Relaxed crystal structures

YCuS2 (P212121), relaxed in r2SCAN:
{"group": "P2_12_12_1", "cell": {"a": 4.074, "b": 6.578, "c": 12.772}, "sites": [["Cu", "4a", 0.0873, 0.0827, 0.3402], ["Y", "4a", 0.2579, 0.6375, 0.3818], ["S", "4a", 0.2624, 0.6658, 0.7348], ["S", "4a", 0.2609, 0.9936, 0.4991]]}

NaAlS2 (P43212), relaxed in r2SCAN:
{"group": "P4_32_12", "cell": {"a": 6.173, "c": 9.328}, "sites": [["Na", "4a", 0.2259, 0.2259, 0], ["Al", "4a", 0.8153, 0.8153, 0], ["S", "8b", 0.1747, 0.7668, 0.0349]]}

LiGaS2 (P212121), relaxed in r2SCAN:
{"group": "P2_12_12_1", "cell": {"a": 7.955, "b": 6.613, "c": 6.338}, "sites": [["Li", "4a", 0.8658, 0.0901, 0.1711], ["Ga", "4a", 0.3739, 0.0706, 0.3255], ["S", "4a", 0.1415, 0.9242, 0.19], ["S", "4a", 0.6216, 0.9005, 0.282]]}
